Relaxed structures: Ta(110) on Ta2O5(110) (B-type pentoxide structure)

The metal film is strained to fit the substrate, and the learned potential PET-MAD placed it. DFT then relaxed the substrate's upper half and the film's two nearest planes, with the rest of the film rigid.

The substrate's slab alone (40 O and 16 Ta atoms), relaxed in r2SCAN+rVV10:
56
Lattice="5.5122 0 0 2.3752 13.3045 0 0 0 28.1583" pbc="T T F"
O 5.238 4.627 5.5
O 3.67 11.279 5.5
O 0.276 0.993 5.628
O 4.22 7.646 5.628
Ta 5.726 2.833 6.097
Ta 4.157 9.485 6.097
O 2.724 0.577 6.55
O 6.668 7.229 6.55
O 1.899 3.075 6.663
Ta 5.02 6.116 6.748
O 5.842 9.727 6.663
Ta 3.451 12.768 6.748
O 4.558 2.713 7.479
O 2.99 9.365 7.479
O 3.505 5.5 7.644
O 7.449 12.152 7.644
Ta 2.895 1.831 7.968
Ta 6.838 8.483 7.968
O 6.208 5.204 8.106
O 4.64 11.856 8.106
O 1.092 0.965 8.439
O 5.036 7.617 8.439
O 3.882 0.627 9.082
O 2.314 7.279 9.082
O 2.566 3.295 9.241
Ta 2.202 5.169 9.203
O 6.509 9.947 9.241
Ta 6.146 11.821 9.203
Ta 5.658 1.119 10.227
O 5.389 2.958 10.177
O 4.007 5.627 10.222
Ta 4.089 7.771 10.227
O 3.82 9.61 10.177
O 2.439 12.279 10.222
O 1.281 5.306 10.94
O 5.225 11.959 10.94
O 1.683 1.063 11.292
O 5.627 7.715 11.292
Ta 4.984 4.467 11.387
Ta 3.415 11.119 11.387
O 4.392 0.755 11.743
O 2.823 7.407 11.743
O 3.33 3.564 11.882
O 7.274 10.216 11.882
Ta 2.853 0.144 12.632
Ta 1.285 6.796 12.632
O 5.979 3.209 12.716
O 4.411 9.861 12.716
O 5.143 5.695 12.822
O 3.574 12.347 12.822
Ta 2.157 3.432 13.263
Ta 6.101 10.085 13.263
O 2.087 5.272 13.744
O 6.031 11.924 13.744
O 2.643 1.638 13.87
O 6.586 8.29 13.87

The strained film alone (40 Ta atoms), relaxed in r2SCAN+rVV10:
40
Lattice="5.5122 0 0 2.3752 13.3045 0 0 0 28.1583" pbc="T T F"
Ta 0.885 1.367 15.911
Ta 3.641 1.367 15.911
Ta 1.911 4.028 15.911
Ta 4.667 4.028 15.911
Ta 2.938 6.689 15.911
Ta 5.694 6.689 15.911
Ta 3.964 9.35 15.911
Ta 6.72 9.35 15.911
Ta 2.234 12.011 15.911
Ta 4.99 12.011 15.911
Ta 1.749 0.037 18.227
Ta 4.505 0.037 18.227
Ta 2.775 2.697 18.227
Ta 5.531 2.697 18.227
Ta 1.045 5.358 18.227
Ta 3.801 5.358 18.227
Ta 2.071 8.019 18.227
Ta 4.827 8.019 18.227
Ta 3.097 10.68 18.227
Ta 5.854 10.68 18.227
Ta 0.883 1.367 20.587
Ta 3.639 1.367 20.587
Ta 1.909 4.028 20.587
Ta 4.665 4.028 20.587
Ta 2.935 6.689 20.587
Ta 5.691 6.689 20.587
Ta 3.961 9.35 20.587
Ta 6.718 9.35 20.587
Ta 2.232 12.01 20.587
Ta 4.988 12.01 20.587
Ta 1.748 0.036 22.917
Ta 4.504 0.036 22.917
Ta 2.774 2.697 22.917
Ta 5.53 2.697 22.917
Ta 1.044 5.358 22.917
Ta 3.8 5.358 22.917
Ta 2.07 8.019 22.917
Ta 4.826 8.019 22.917
Ta 3.096 10.68 22.917
Ta 5.853 10.68 22.917
